Relaxed structures: amorphous Si86La14 oxynitride with 81% N

A learned potential made each cell by melting and quenching, and DFT then relaxed it at 0 K.

A cell of the glass, with its volume free (La6N48O11Si37), relaxed in r2SCAN+rVV10:
102
Lattice="10.7007 0 0 0 10.7007 0 0 0 10.7007" pbc="T T T"
N 7.108 7.682 0.033
Si 8.729 7.204 0.125
N 1.89 8.607 0.052
N 3.484 0.373 0.186
N 0.721 1.513 0.159
Si 2.37 1.737 0.279
Si 3.529 9.356 0.303
N 8.28 0.22 0.478
N 5.387 2.159 0.796
Si 4.218 3.417 0.756
N 9.736 8.567 0.765
N 4.783 4.962 1.102
Si 10.673 5.083 1.189
N 9.021 5.86 1.232
Si 0.665 8.101 1.224
N 1.013 6.451 1.434
Si 6.342 8.113 1.487
N 4.748 8.858 1.47
N 2.861 2.644 1.655
Si 8.688 9.793 1.655
La 8.132 2.473 1.894
N 0.209 3.913 2.416
N 6.385 6.696 2.477
N 7.329 9.099 2.451
Si 4.856 5.802 2.612
Si 8.04 6.122 2.706
Si 1.85 3.468 2.767
O 2.658 4.883 2.76
Si 2.061 6.353 2.832
N 0.829 8.637 2.812
La 4.356 1.372 3.13
N 3.604 7.074 3.056
Si 4.075 8.731 3.098
N 3.009 10.003 3.256
N 7.935 4.611 3.441
N 9.227 10.178 3.351
O 6.391 2.496 3.578
N 9.05 7.317 3.769
Si 8.193 8.88 3.945
O 9.274 2.13 3.959
N 5.083 4.881 4.042
Si 0.041 7.706 4.047
Si 1.516 9.759 3.959
O 0.933 6.292 4.106
N 2.427 2.815 4.209
Si 6.552 3.978 4.19
O 5.135 9.128 4.342
N 0.832 0.568 4.364
Si 9.816 0.683 4.412
La 9.989 4.483 4.675
Si 1.535 1.874 5.188
N 0.844 8.685 5.229
O 5.234 0.87 5.526
O 6.053 6.907 5.566
N 7.785 9.047 5.623
Si 5.253 5.49 5.652
Si 4.825 10.018 5.694
N 6.513 4.248 5.922
N 0.21 2.736 6.016
N 9.452 0.454 6.121
O 3.233 10.026 6.056
Si 6.675 8.061 6.478
N 2.421 1.778 6.754
N 4.137 5.433 6.884
N 8.991 5.537 6.861
Si 0.894 8.603 6.949
Si 8.835 9.756 6.882
Si 9.677 1.923 7.012
N 5.499 9.149 7.053
La 5.025 2.559 7.217
Si 7.739 4.43 7.157
N 9.899 8.37 7.312
Si 2.711 0.198 7.373
N 8.289 2.79 7.408
Si 1.234 2.873 7.415
Si 2.701 5.791 7.636
N 1.887 7.36 7.703
Si 9.01 6.942 7.794
O 7.388 7.441 7.813
N 1.389 9.986 7.842
N 1.752 4.376 7.911
N 4.153 0.461 8.347
N 0.05 2.129 8.419
N 8.391 10.291 8.429
N 6.804 4.379 8.642
Si 4.917 9.643 8.557
Si 7.662 2.946 9.087
N 6.536 1.621 9.209
Si 2.506 7.657 9.335
O 9.362 6.755 9.391
N 2.934 5.97 9.478
N 4.011 8.528 9.472
Si 2.075 4.466 9.643
La 10.579 10.303 9.626
Si 7.473 0.186 9.667
La 5.56 6.081 9.688
O 5.904 10.153 9.884
N 3.202 3.132 9.965
Si 10.497 2.754 10.054
Si 5.052 1.092 10.173
N 8.838 2.901 10.287
N 0.542 4.32 10.401

A cell of the glass, with its volume free (La6N48O11Si37), relaxed in r2SCAN+rVV10:
102
Lattice="10.8061 0 0 0 10.8061 0 0 0 10.8061" pbc="T T T"
Si 3.511 8.004 0.085
N 7.761 8.333 0.095
N 8.522 2.661 0.434
Si 2.627 5.11 0.467
N 5.161 8.53 0.533
La 1.282 0.009 0.645
N 9.07 5.001 0.832
Si 5.196 10.29 0.88
N 6.612 0.599 0.951
Si 10.41 6.073 0.994
N 10.198 9.478 1.114
N 2.41 8.562 1.212
N 1.167 5.435 1.269
Si 4.926 3.596 1.485
Si 8.165 3.821 1.684
O 3.574 4.49 1.691
La 6.795 6.942 1.786
N 1.594 1.993 2.193
N 6.474 4.119 2.183
Si 5.997 1.097 2.513
N 4.59 2.221 2.483
N 10.363 6.916 2.475
Si 10.198 8.647 2.574
N 5.242 10.365 2.63
Si 2.213 8.288 2.825
Si 0.889 5.819 2.953
Si 3.005 1.966 3.188
O 0.844 9.139 3.34
Si 0.809 2.753 3.511
O 8.407 3.962 3.456
N 2.194 6.679 3.533
N 8.86 9.034 3.518
N 0.226 4.426 3.618
N 7.035 1.718 3.669
O 2.987 0.422 3.81
Si 6.752 3.367 3.788
N 7.178 6.665 4.036
N 3.446 8.715 3.954
Si 4.26 10.18 3.966
N 10.203 2.131 4.312
N 2.27 2.906 4.491
Si 9.752 3.764 4.489
Si 8.228 7.909 4.599
Si 3.267 7.19 4.787
La 8.597 0.244 4.901
N 6.047 4.102 5.14
Si 6.189 5.857 5.197
N 4.671 6.496 5.27
O 9.462 7.112 5.408
N 4.85 10.51 5.486
O 7.487 8.888 5.667
La 1.869 9.94 5.948
N 9.478 4.44 6.069
Si 2.251 3.239 6.183
N 2.349 7.702 6.156
Si 8.884 6.036 6.461
Si 4.672 0.936 6.613
N 3.838 2.534 6.56
Si 5.367 3.389 6.619
N 6.231 1.86 6.739
N 7.136 6.043 6.674
La 5.539 8.467 6.793
N 0.828 2.544 6.973
N 1.978 4.759 7.048
N 10.583 10.568 7.135
Si 10.098 3.443 7.335
Si 2.307 6.479 7.294
O 7.926 10.67 7.439
N 9.207 2.044 7.642
N 3.714 0.155 7.816
Si 7.561 1.458 7.77
Si 0.148 1.247 7.861
O 3.824 6.541 7.947
N 9.047 6.481 8.1
N 5.246 4.226 8.197
Si 9.309 10.21 8.296
Si 7.43 5.934 8.416
N 1.045 6.568 8.46
Si 1.185 4.818 8.719
N 10.389 4.13 8.939
Si 10.346 7.235 8.908
N 5.79 9.503 8.92
Si 4.635 5.788 9.137
N 9.872 8.843 9.077
N 7.679 4.437 9.246
Si 4.199 10.092 9.195
O 0.962 1.112 9.274
N 6.84 1.844 9.255
La 3.353 2.259 9.299
N 6.145 6.721 9.275
Si 6.272 3.463 9.428
O 3.174 8.794 9.456
N 8.819 0.068 9.91
N 2.256 4.233 9.865
Si 6.327 8.347 10.005
Si 9.085 4.014 10.128
O 10.297 6.886 10.471
Si 7.717 1.208 10.604
N 3.727 6.309 10.598
Si 9.129 9.296 10.643
N 4 0.205 10.664
N 5.159 3.533 10.655

A cell of the glass, with its volume free (La6N48O11Si37), relaxed in r2SCAN+rVV10:
102
Lattice="10.7784 0 0 0 10.7784 0 0 0 10.7784" pbc="T T T"
Si 5.449 3.835 0.241
Si 7.916 10.673 0.319
O 3.215 7.49 0.378
N 9.549 4.575 0.612
N 7.578 9.074 0.632
N 4.319 10.327 0.811
N 4.573 2.428 0.866
Si 4.292 6.394 0.918
Si 1.696 7.671 1.049
Si 5.33 0.867 1.09
Si 2.748 2.373 1.055
Si 8.199 5.494 1.078
O 5.66 7.294 1.09
N 6.757 4.339 1.371
N 2.005 0.874 1.512
La 10.737 10.379 1.486
N 8.53 0.744 1.765
O 0.787 6.616 1.898
Si 3.049 10.367 1.902
N 2.183 8.884 2.276
N 3.916 5.769 2.439
N 8.692 6.443 2.368
N 2.387 3.275 2.496
N 6.021 0.685 2.727
Si 10.25 6.951 2.787
La 7.621 8.518 2.959
Si 6.5 4.075 3.073
Si 3.577 4.213 3.118
Si 7.651 1.192 3.156
N 10.053 8.663 3.176
N 7.758 2.934 3.586
N 5.055 3.349 3.65
N 3.45 10.502 3.679
N 6.24 5.704 3.934
Si 4.526 6.228 3.939
Si 5.077 0.029 4.022
Si 2.662 8.909 3.963
O 10.448 3.864 4.338
N 0.087 6.61 4.387
La 1.734 1.989 4.523
N 3.922 7.715 4.489
O 10.713 0.792 4.599
N 5.955 9.366 4.558
N 8.131 0.284 4.651
Si 8.865 3.475 4.748
Si 10.74 8.341 4.741
N 3.602 4.974 4.836
Si 10.277 5.319 5.224
N 1.514 8.82 5.165
Si 4.868 3.857 5.345
N 8.556 5.087 5.293
N 5.531 0.75 5.512
Si 6.976 5.716 5.524
Si 5.131 8.264 5.602
Si 6.865 10.442 5.642
Si 9.473 0.827 5.66
O 9.581 8.425 5.897
O 9.107 2.411 5.959
N 6.352 7.159 6.143
N 4.06 2.696 6.283
N 6.169 4.4 6.37
La 2.301 6.661 6.502
N 0.243 5.184 6.705
Si 5.143 1.488 6.943
N 9.634 0.007 7.135
N 7.266 9.661 7.065
N 4.646 8.653 7.166
N 1.641 2.345 7.347
Si 8.903 9.026 7.269
Si 2.943 3.326 7.384
N 6.713 2.011 7.628
Si 6.395 8.221 7.66
Si 6.856 3.73 7.852
Si 10.105 4.716 7.993
N 8.058 7.661 8.074
N 8.325 4.68 8.23
N 3.129 4.755 8.156
O 1.744 7.829 8.377
N 4.567 0.896 8.452
O 10.212 8.998 8.56
Si 10.164 10.741 8.742
Si 1.174 2.363 8.983
Si 8.418 6.316 8.981
O 0.764 0.755 9.213
Si 5.922 1.644 9.178
N 10.678 3.577 9.169
N 10.174 6.237 9.167
La 3.624 9.471 9.195
Si 0.409 7.775 9.298
O 5.854 8.22 9.337
N 6.19 3.387 9.526
Si 2.795 4.642 9.847
N 9.196 0.278 10.06
N 2.295 2.922 10.219
Si 0.048 4.983 10.383
La 8.602 2.695 10.499
N 1.573 5.587 10.488
N 7.615 6.383 10.464
N 6.567 0.899 10.617
N 4.301 5.045 10.675
Si 6.718 7.833 10.699
N 0.703 8.528 10.768

A cell of the glass, with its volume free (La6N46O12Si36), relaxed in r2SCAN+rVV10:
100
Lattice="10.5789 0 0 0 10.5789 0 0 0 10.5789" pbc="T T T"
N 3.279 7.167 0.007
Si 10.549 3.747 0.066
N 7.637 8.175 0.341
Si 9.418 7.838 0.393
Si 2.037 8.287 0.461
La 1.324 0.728 0.629
Si 6.923 9.794 0.741
Si 4.454 3.171 0.828
O 5.85 6.296 0.787
N 5.189 9.526 0.837
N 10.059 2.332 0.877
N 0.615 7.47 0.943
O 9.62 9.417 1.014
Si 4.245 6.386 1.223
N 0.858 4.641 1.263
N 3.865 4.759 1.302
O 2.868 2.591 1.35
O 9.158 6.481 1.534
N 5.746 2.542 1.697
Si 2.382 4.142 1.813
Si 0.183 6.078 1.78
N 2.492 9.402 1.772
N 7.477 0.225 2.041
Si 4.132 9.197 2.164
Si 8.932 9.952 2.449
Si 9.749 2.156 2.49
N 4.019 7.43 2.585
N 10.199 0.465 2.832
Si 6.744 1.88 2.841
N 8.248 2.799 3.051
O 2.254 4.637 3.305
O 0.487 6.353 3.392
La 7.605 6.38 3.377
La 0.926 8.648 3.47
N 8.945 8.651 3.581
N 4.619 10.074 3.644
N 10.566 2.601 4.037
O 1.891 0.507 4.274
Si 4.133 7.387 4.313
Si 0.279 0.953 4.364
N 6.179 2.053 4.508
N 5.875 7.728 4.456
Si 9.081 3.391 4.565
O 6.342 4.871 4.749
N 9.289 5.069 4.74
Si 5.895 9.398 4.723
N 3.796 3.3 4.809
Si 2.875 4.718 4.768
Si 3.316 10.395 4.788
N 7.342 10.329 4.908
Si 0.214 5.819 4.987
N 2.938 8.686 5.04
Si 5.527 3.539 5.127
N 3.746 6.06 5.227
Si 8.698 9.296 5.168
N 10.046 10.446 5.449
O 1.374 4.717 5.573
Si 7.176 1.318 5.695
N 8.43 2.524 5.942
N 0.704 7.183 5.919
N 3.864 0.81 6.104
Si 3.773 2.506 6.31
O 5.296 9.259 6.294
N 8.42 8.089 6.393
Si 1.937 8.245 6.457
La 5.946 6.438 6.73
N 5.266 3.365 6.871
Si 10.538 0.166 7.086
N 1.403 9.809 7.112
Si 5.002 0.045 7.154
N 6.547 0.788 7.231
N 0.187 1.901 7.277
Si 9.239 2.835 7.467
N 2.846 3.158 7.566
O 9.416 4.544 7.655
La 1.563 5.476 7.909
N 2.797 7.854 7.888
Si 9.096 8.414 7.868
N 9.222 10.123 8.123
Si 1.51 2.374 8.31
Si 4.388 3.85 8.348
N 4.079 5.53 8.353
Si 7.743 0.565 8.48
Si 2.397 9.875 8.535
N 4.153 10.26 8.585
N 8.383 2.108 8.712
O 2.029 0.981 8.939
Si 8.849 5.575 8.938
N 7.186 5.867 8.941
Si 3.879 7.095 8.959
N 9.549 7.284 9.086
N 5.438 7.912 9.112
N 1.067 3.528 9.403
Si 5.24 9.571 9.666
N 6.769 10.464 9.724
N 4.884 3.134 9.778
N 1.598 9.356 9.882
Si 6.609 7.026 10.069
N 9.23 4.683 10.269
La 7.327 3.242 10.449

A cell of the glass, with its volume free (La6N48O11Si37), relaxed in r2SCAN+rVV10:
102
Lattice="11.0539 0 0 0 11.0539 0 0 0 11.0539" pbc="T T T"
Si 4.208 2.431 0.118
Si 5.785 7.411 0.171
O 2.053 0.061 0.428
N 5.483 1.232 0.409
N 4.567 4.079 0.639
Si 6.268 4.534 0.734
N 9.03 1.75 0.82
N 2.686 8.534 0.819
N 6.674 6.166 1.011
N 10.602 4.133 1.197
La 9.647 8.006 1.283
Si 8.438 0.216 1.525
N 3.194 2.208 1.509
N 0.524 6.617 1.63
N 5.392 8.137 1.671
Si 2.674 0.615 1.828
Si 9.888 2.754 1.819
Si 3.527 3.829 2.034
Si 1.732 7.701 1.963
Si 3.919 8.802 2.028
Si 5.554 0.542 2.08
O 6.833 3.908 2.213
N 4.056 10.581 2.244
Si 0.481 5.099 2.333
N 9.8 10.599 2.325
N 7.096 0.066 2.519
N 2.146 4.715 2.53
Si 6.689 7.156 2.462
N 7.922 8.234 2.595
O 0.869 8.962 2.652
N 3.084 7.427 3.02
N 1.528 0.848 3.076
O 5.311 1.824 3.075
N 4.458 4.708 3.206
Si 10.898 0.42 3.281
N 10.251 2.143 3.368
Si 6.102 4.542 3.572
Si 3.166 5.781 3.56
N 10.71 4.89 3.897
N 6.595 6.152 3.882
Si 0.22 8.734 4.123
N 10.061 7.67 4.194
La 8.11 9.678 4.314
Si 2.236 1.562 4.51
Si 5.22 2.106 4.644
Si 10.761 3.297 4.622
N 11.042 10.379 4.765
N 3.603 2.573 4.872
N 6.223 3.474 5.021
Si 10.199 6.201 5.003
N 1.257 2.823 5.141
N 2.664 5.535 5.214
O 1.551 8.431 5.201
N 2.611 0.118 5.401
O 5.375 0.632 5.411
Si 7.053 6.566 5.514
Si 2.631 3.802 5.693
N 8.663 5.729 5.746
O 7.266 8.137 5.717
Si 1.385 10.079 5.762
N 9.947 3.13 6.099
Si 1.801 6.713 6.174
Si 4.086 0.05 6.275
N 0.195 6.304 6.367
Si 8.827 4.222 6.468
Si 6.147 4.17 6.652
N 6.034 5.838 6.664
N 4.223 9.589 7.095
N 2.788 3.643 7.369
O 1.389 9.751 7.354
N 7.687 3.928 7.593
N 3.967 0.912 7.747
N 2.427 7.255 7.666
N 5.441 3.214 7.901
Si 2.817 8.877 7.86
Si 3.878 2.558 8.151
La 0.537 2.787 8.245
Si 4.396 10.536 8.597
La 11.04 7.115 8.695
Si 6.892 3.153 8.919
La 7.237 6.185 8.942
N 9.237 9.173 8.995
O 5.867 10.64 9.292
N 10.384 0.803 9.427
N 7.568 1.68 9.425
N 3.188 9.63 9.39
La 3.216 5.2 9.51
Si 10.472 10.223 9.51
N 0.859 5.033 9.645
N 3.382 2.622 9.742
N 9.793 3.382 9.676
Si 7.893 9.38 9.932
Si 9.204 1.869 10.091
O 4.838 6.738 10.105
N 6.795 4.21 10.214
N 6.957 8.129 10.239
N 0.562 9.218 10.178
Si 6.618 0.623 10.349
O 9.548 6.088 10.335
Si 10.465 4.687 10.504
Si 2.106 9.659 10.728
N 7.847 10.65 11.027

A cell of the glass, with its volume free (La6N48O11Si37), relaxed in r2SCAN+rVV10:
102
Lattice="10.7008 0 0 0 10.7008 0 0 0 10.7008" pbc="T T T"
N 9.114 3.67 0.057
N 1.84 5.735 0.052
N 8.394 8.758 0.245
N 8.657 0.668 0.347
O 1.156 3.195 0.411
N 6.529 5.445 0.412
Si 1.846 1.733 0.572
Si 1.284 7.259 0.675
Si 5.784 6.938 0.81
Si 8.48 2.351 0.872
N 6.784 2.61 0.855
Si 5.716 3.967 0.891
O 10.414 7.183 0.885
N 3.501 9.635 0.877
Si 7.647 10.08 1.046
N 5.978 10.698 1.053
La 8.753 5.78 1.247
N 4.214 6.384 1.324
La 10.549 9.823 1.362
Si 5.889 1.607 1.939
N 1.278 1.11 2.021
O 6.63 7.462 2.099
N 1.735 8.047 2.188
N 4.918 3.106 2.259
O 8.957 2.281 2.479
Si 3.184 9.033 2.461
N 8.164 9.876 2.657
Si 4.047 6.191 3.063
N 8.751 4.865 3.424
N 3.953 7.815 3.443
Si 1.28 1.932 3.471
N 6.44 1.199 3.567
Si 9.282 3.318 3.701
Si 3.989 3.383 3.651
N 3.027 4.868 3.666
Si 6.531 7.442 3.731
Si 1.028 7.686 3.82
N 10.522 8.881 3.77
N 0.343 3.306 3.858
Si 8.889 8.934 3.928
N 3.333 10.079 3.892
Si 7.077 10.328 3.932
N 2.917 2.183 3.986
N 5.57 5.944 3.968
N 0.378 6.11 4.075
N 8.258 7.353 4.191
N 6.106 8.988 4.317
Si 1.33 4.668 4.505
Si 9.353 6.023 4.475
O 1.197 0.786 4.747
Si 2.923 0.718 4.818
Si 6.685 2.24 4.92
Si 3.558 8.655 4.921
N 5.152 3.267 5.096
N 8.243 2.961 5.165
N 1.967 8.037 5.2
N 8.379 10.096 5.157
Si 5.387 5.028 5.393
La 0.065 9.941 5.984
O 6.264 1.315 6.24
N 1.574 4.409 6.159
O 6.793 5.051 6.174
N 9.256 5.631 6.196
N 3.595 0.752 6.418
Si 8.218 4.247 6.42
O 4.421 5.585 6.536
N 4.213 8.77 6.516
Si 4.803 1.953 6.746
La 6.658 9.135 6.71
La 2.474 6.638 7.255
O 1.049 1.837 7.532
Si 1.27 3.523 7.538
Si 3.437 9.944 7.503
Si 9.241 6.674 7.592
N 10.684 7.448 7.836
N 1.804 9.561 7.781
N 8.067 3.977 8.054
N 4.884 2.665 8.211
N 7.821 7.273 8.334
La 5.971 5.165 8.542
Si 0.326 0.951 8.745
N 0.058 4.225 8.68
Si 0.557 8.787 8.692
N 10.152 10.12 8.656
N 9.484 1.727 8.794
N 2.442 3.791 8.806
N 7.325 10.081 8.799
Si 9.267 3.419 9.09
O 3.937 6.476 9.221
N 3.99 10.091 9.175
Si 8.693 0.261 9.303
Si 3.791 2.95 9.446
Si 7.458 8.512 9.579
Si 1.233 4.317 9.944
N 1.347 0.559 10.111
Si 2.523 9.898 10.11
N 1.428 8.53 10.178
N 5.843 8.221 10.331
N 4.434 4.185 10.438
Si 3.564 5.684 10.582
Si 4.979 9.739 10.644
O 3.402 1.884 10.677
